Relaxed structures: P3121 Te(10-10) on P-1 HfZrO4(110) [baddeleyite (110)]

3 cells of Te(10-10) on 2 of HfZrO4(110), with [1-213] along [1-10]; the film is strained by +0.9% and −4.7% in the plane and +3.6% along its normal. The learned potential PET-MAD placed the film on the substrate, for up to three pairs of terminations. DFT then relaxed up to 6 Å on each side of the interface, with the rest of the substrate held and the rest of the film rigid, and the same atoms of each slab alone.

The strained slab of P3121 Te(10-10) alone (Te54), relaxed in r2SCAN+rVV10:
54
Lattice="0.8207 7.2366 0 -10.5893 0 0 0 0 35.84" pbc="T T F"
Te -0.594 1.241 6.891
Te -7.38 3.654 6.891
Te -3.576 6.066 6.891
Te -3.152 1.895 7.871
Te -9.938 4.308 7.871
Te -6.134 6.72 7.871
Te -6.407 2.069 8.95
Te -2.604 4.481 8.949
Te -9.39 6.893 8.95
Te -2.58 0.12 10.866
Te -9.366 2.533 10.866
Te -5.562 4.945 10.866
Te -5.165 0.749 11.909
Te -1.362 3.161 11.909
Te -8.148 5.573 11.909
Te -8.435 0.914 12.97
Te -4.631 3.326 12.97
Te -0.828 5.739 12.97
Te -0.719 1.32 14.841
Te -7.505 3.732 14.841
Te -3.702 6.144 14.841
Te -3.264 1.955 15.918
Te -10.05 4.367 15.918
Te -6.247 6.78 15.918
Te -6.533 2.12 16.979
Te -2.73 4.532 16.979
Te -9.516 6.945 16.979
Te -2.621 0.114 18.85
Te -9.407 2.526 18.85
Te -5.603 4.938 18.85
Te -5.165 0.749 19.927
Te -1.362 3.161 19.927
Te -8.148 5.573 19.927
Te -8.435 0.914 20.988
Te -4.631 3.326 20.988
Te -0.828 5.739 20.988
Te -0.719 1.32 22.859
Te -7.505 3.732 22.859
Te -3.702 6.144 22.859
Te -3.264 1.955 23.936
Te -10.05 4.367 23.936
Te -6.247 6.78 23.936
Te -6.585 2.122 24.996
Te -2.782 4.534 24.996
Te -9.568 6.946 24.996
Te -2.819 0.198 26.978
Te -9.605 2.611 26.978
Te -5.802 5.023 26.978
Te -5.357 0.84 28.116
Te -1.554 3.252 28.116
Te -8.34 5.664 28.116
Te -8.722 0.991 29.093
Te -4.919 3.403 29.093
Te -1.115 5.815 29.093
